Relaxed structures: I-43d Th3P4(110) on F-43m BP(110)

1 cell of Th3P4(110) on 4 of BP(110), with [1-11] along [1-1-1]; the film is strained by +4.7% and +4.7% in the plane and −3.6% along its normal. The learned potential PET-MAD placed the film on the substrate, for up to three pairs of terminations. DFT then relaxed up to 6 Å on each side of the interface, with the rest of the substrate held and the rest of the film rigid, and the same atoms of each slab alone.

The interface (56 B, 88 P and 24 Th atoms), relaxed in r2SCAN+rVV10:
168
Lattice="6.4021 4.527 0 -6.4021 4.527 0 0 0 60.48" pbc="T T F"
P 0.001 1.087 7.567
P -3.201 5.614 7.567
P 0.001 5.614 7.567
P 3.201 5.614 7.567
B -1.599 2.029 8.038
B 1.602 2.029 8.038
B -1.6 6.556 8.038
B 1.602 6.556 8.038
B 0 0.004 9.285
P -4.801 3.427 9.308
P -1.6 3.427 9.308
P 1.601 3.427 9.308
P 4.802 3.427 9.308
B -3.201 4.531 9.285
B 0 4.531 9.285
B 3.201 4.531 9.285
P 0.001 1.128 10.906
B -1.599 2.262 10.919
B 1.601 2.262 10.919
P -3.2 5.655 10.906
P 0.001 5.655 10.906
P 3.202 5.655 10.906
B -1.6 6.789 10.919
B 1.602 6.789 10.919
B 0 0 12.512
P -4.802 3.395 12.512
P -1.601 3.395 12.512
P 1.601 3.395 12.512
P 4.802 3.395 12.512
B -3.201 4.527 12.512
B 0 4.527 12.512
B 3.201 4.527 12.512
P 0 1.132 14.113
B -1.6 2.264 14.113
B 1.6 2.264 14.113
P -3.201 5.659 14.113
P 0 5.659 14.113
P 3.201 5.659 14.113
B -1.601 6.79 14.113
B 1.6 6.79 14.113
B 0 0 15.713
P -4.802 3.395 15.713
P -1.601 3.395 15.713
P 1.601 3.395 15.713
P 4.802 3.395 15.713
B -3.201 4.527 15.713
B 0 4.527 15.713
B 3.201 4.527 15.713
P 0 1.132 17.314
B -1.6 2.264 17.314
B 1.6 2.264 17.314
P -3.201 5.659 17.314
P 0 5.659 17.314
P 3.201 5.659 17.314
B -1.601 6.79 17.314
B 1.6 6.79 17.314
B 0 0 18.914
P -4.802 3.395 18.914
P -1.601 3.395 18.914
P 1.601 3.395 18.914
P 4.802 3.395 18.914
B -3.201 4.527 18.914
B 0 4.527 18.914
B 3.201 4.527 18.914
P 0 1.132 20.515
B -1.6 2.264 20.515
B 1.6 2.264 20.515
P -3.201 5.659 20.515
P 0 5.659 20.515
P 3.201 5.659 20.515
B -1.601 6.79 20.515
B 1.6 6.79 20.515
B 0 0 22.115
P -4.802 3.395 22.115
P -1.601 3.395 22.115
P 1.601 3.395 22.115
P 4.802 3.395 22.115
B -3.201 4.527 22.115
B 0 4.527 22.115
B 3.201 4.527 22.115
P 0 1.133 23.712
B -1.6 2.263 23.726
B 1.603 2.263 23.704
P -3.199 5.656 23.72
P -0.002 5.663 23.718
P 3.203 5.659 23.727
B -1.604 6.79 23.716
B 1.603 6.789 23.711
P -1.604 3.389 25.343
P 1.605 3.397 25.295
P 4.798 3.393 25.316
B -3.195 4.524 25.331
B -0.007 4.517 25.316
B 3.208 4.527 25.341
P 1.606 7.917 25.309
B -0.004 9.043 25.306
B 1.604 2.227 26.848
P 0.001 1.14 26.883
P -0.019 5.694 26.931
B -1.617 6.82 26.938
B 1.607 6.763 26.899
B -1.595 2.266 26.972
P -3.192 5.655 26.951
P 3.205 5.659 26.966
B -0.06 4.323 28.261
P -4.764 3.421 28.416
P 1.569 3.374 28.409
B -6.361 4.544 28.477
B -3.215 4.515 28.536
P 4.831 3.438 28.555
B 3.126 4.557 28.605
P -1.649 3.388 28.682
P 0.355 1.197 29.985
P 2.601 5.413 30.351
Th -3.354 6.673 30.486
Th 0.576 7.6 31.033
P -0.929 5.109 31.612
Th -1.585 2.213 31.761
P 4.536 3.769 32.543
P 1.342 1.498 32.715
Th 1.508 4.49 33.242
P 2.327 7.365 33.384
Th -2.473 5.617 34.041
P -0.856 2.876 34.59
Th -0.034 8.967 34.788
P 3.26 3.77 35.526
P 0.056 6.031 35.481
Th 3.183 6.713 36.226
P -4.025 5.124 36.437
Th 0.756 3.34 36.979
P 5.548 5.12 37.52
Th -1.681 6.709 37.739
P -1.78 3.73 38.439
P 1.416 5.994 38.469
Th -4.883 4.449 39.169
P 2.348 2.856 39.388
Th 3.95 5.606 39.923
P -0.824 7.388 40.471
Th -0.02 4.448 40.684
P 0.056 1.504 41.38
P -3.142 3.77 41.425
Th -3.219 6.713 42.124
P 2.377 5.124 42.335
Th 0.756 7.867 42.877
P -0.854 5.12 43.419
Th -1.681 2.182 43.637
P 4.622 3.73 44.337
P 1.416 1.467 44.367
Th 1.519 4.449 45.068
P 2.348 7.383 45.287
Th -2.452 5.606 45.822
P -0.824 2.861 46.369
Th -0.02 8.975 46.582
P 3.26 3.77 47.323
P 0.056 6.031 47.278
Th 3.212 6.706 47.985
P -4.083 5.086 48.242
Th 0.754 3.296 48.792
P -0.811 0.602 49.377
Th -1.752 6.77 49.439
P -1.804 3.897 50.016
P 1.492 5.925 50.215
Th -4.672 4.213 51.073
P 1.999 2.727 51.396
Th 3.892 5.193 51.647
Th -0.311 4.582 52.222
P -0.769 7.432 52.194
P -2.642 3.114 52.974

The strained slab of I-43d Th3P4(110) alone (32 P and 24 Th atoms), relaxed in r2SCAN+rVV10:
56
Lattice="6.4021 4.527 0 -6.4021 4.527 0 0 0 38.4" pbc="T T F"
P 0.522 0.895 7.551
Th 2.875 2.297 8.293
P 2.409 5.208 8.418
Th 0.678 7.532 8.956
P -1.24 5.062 9.145
Th -1.501 1.986 9.495
P 4.623 3.675 10.333
P 1.359 1.559 10.499
Th 1.472 4.505 11.133
P -4.02 2.872 11.241
Th -2.474 5.555 11.762
P -0.866 2.853 12.327
Th -0.005 8.974 12.594
P 3.256 3.766 13.323
P 0.053 6.027 13.277
Th 3.18 6.709 14.022
P -4.029 5.12 14.233
Th 0.752 3.336 14.774
P 5.544 5.117 15.316
Th -1.684 6.705 15.535
P -1.784 3.726 16.235
P 1.413 5.99 16.265
Th -4.886 4.445 16.965
P 2.345 2.853 17.184
Th 3.947 5.602 17.719
P -0.828 7.384 18.267
Th -0.023 4.444 18.48
P 0.052 1.5 19.176
P -3.146 3.766 19.221
Th -3.222 6.709 19.92
P 2.374 5.12 20.131
Th 0.752 7.863 20.673
P -0.858 5.117 21.215
Th -1.684 2.178 21.433
P 4.618 3.726 22.133
P 1.412 1.463 22.163
Th 1.516 4.445 22.864
P 2.345 7.38 23.083
Th -2.455 5.602 23.618
P -0.828 2.857 24.165
Th -0.023 8.971 24.378
P 3.256 3.766 25.119
P 0.053 6.027 25.074
Th 3.209 6.702 25.781
P -4.087 5.082 26.038
Th 0.75 3.292 26.588
P -0.815 0.599 27.172
Th -1.756 6.767 27.235
P -1.808 3.893 27.812
P 1.489 5.922 28.011
Th -4.676 4.209 28.869
P 1.996 2.723 29.192
Th 3.888 5.19 29.443
Th -0.315 4.578 30.018
P -0.772 7.429 29.99
P -2.645 3.11 30.77
